Relaxed crystal structures

FeO2H (Cmcm), relaxed in r2SCAN:
{"group": "Cmcm", "cell": {"a": 3.083, "b": 11.877, "c": 3.803}, "sites": [["Fe", "4c", 0, 0.3286, 0.25], ["O", "4c", 0, 0.7065, 0.25], ["O", "4c", 0, 0.9374, 0.25], ["H", "4a", 0, 0, 0]]}

FeO2H (Pca21), relaxed in r2SCAN:
{"group": "Pca2_1", "cell": {"a": 5.001, "b": 5.006, "c": 5.045}, "sites": [["Fe", "4a", 0.0145, 0.2306, 0], ["O", "4a", 0.1446, 0.103, 0.3345], ["O", "4a", 0.1505, 0.6036, 0.1195], ["H", "4a", 0.0319, 0.7158, 0.0036]]}

CoFeO2(OH)2 (Pm), relaxed in r2SCAN:
{"group": "Pm", "cell": {"a": 4.836, "b": 2.926, "c": 4.33, "beta": 88.92}, "sites": [["Fe", "1a", 0, 0, 0.23], ["O", "1a", 0.3666, 0, 0.5383], ["O", "1a", 0.6516, 0, 0.0205], ["H", "1a", 0.485, 0, 0.3448], ["Co", "1b", 0.5102, 0.5, 0.7864], ["O", "1b", 0.8478, 0.5, 0.5394], ["O", "1b", 0.175, 0.5, 1.0212], ["H", "1b", 0.9835, 0.5, 0.7092]]}

FeSiO3(OH) (Pm), relaxed in r2SCAN:
{"group": "Pm", "cell": {"a": 4.624, "b": 2.757, "c": 4.428, "beta": 91.74}, "sites": [["Fe", "1a", 0, 0, 0.98], ["O", "1a", 0.3264, 0, 0.3002], ["O", "1a", 0.6403, 0, 0.7162], ["Si", "1b", 0.4785, 0.5, 0.5105], ["O", "1b", 0.8044, 0.5, 0.2726], ["O", "1b", 0.1703, 0.5, 0.7483], ["H", "1b", 0.9514, 0.5, 0.4401]]}

CoFeO2(OH)2 (P21/c), relaxed in r2SCAN:
{"group": "P2_1/c", "cell": {"a": 5.663, "b": 4.258, "c": 5.568, "beta": 117.13}, "sites": [["Fe", "2a", 0, 0, 0], ["Co", "2d", 0.5, 0, 0.5], ["O", "4e", 0.8187, 0.2562, 0.1663], ["O", "4e", 0.6599, 0.777, 0.3094], ["H", "4e", 0.7253, 0.9739, 0.2474]]}

FeCrO2(OH)2 (P21/c), relaxed in r2SCAN:
{"group": "P2_1/c", "cell": {"a": 5.736, "b": 4.332, "c": 5.717, "beta": 117.12}, "sites": [["Fe", "2a", 0, 0, 0], ["Cr", "2d", 0.5, 0, 0.5], ["O", "4e", 0.8225, 0.2498, 0.1705], ["O", "4e", 0.6687, 0.778, 0.3122], ["H", "4e", 0.7387, 0.9716, 0.2553]]}

FeRhO2(OH)2 (P21/c), relaxed in r2SCAN:
{"group": "P2_1/c", "cell": {"a": 5.849, "b": 4.347, "c": 5.761, "beta": 117.3}, "sites": [["Fe", "2a", 0, 0, 0], ["Rh", "2d", 0.5, 0, 0.5], ["O", "4e", 0.8299, 0.2416, 0.178], ["O", "4e", 0.6786, 0.7804, 0.3165], ["H", "4e", 0.7446, 0.9763, 0.2555]]}

RhO2H (Pnnm), no spin, relaxed in r2SCAN:
{"group": "Pnnm", "cell": {"a": 4.932, "b": 4.277, "c": 3.097}, "sites": [["Rh", "2a", 0, 0, 0], ["O", "4g", 0.3634, 0.2306, 0], ["H", "2d", 0.5, 0, 0]]}

CoFeO2(OH)2 (P-1), relaxed in r2SCAN:
{"group": "P-1", "cell": {"a": 5.633, "b": 4.243, "c": 5.641, "alpha": 89.74, "beta": 117.43, "gamma": 90.32}, "sites": [["Fe", "1a", 0, 0, 0], ["Fe", "1f", 0.5, 0, 0.5], ["Co", "1g", 0, 0.5, 0.5], ["Co", "1e", 0.5, 0.5, 0], ["O", "2i", 0.8197, 0.2497, 0.1769], ["O", "2i", 0.6822, 0.7561, 0.3143], ["H", "2i", 0.7468, 0.9668, 0.2557], ["O", "2i", 0.8261, 0.2579, 0.6681], ["O", "2i", 0.6704, 0.7187, 0.8246], ["H", "2i", 0.7406, 0.5242, 0.7604]]}
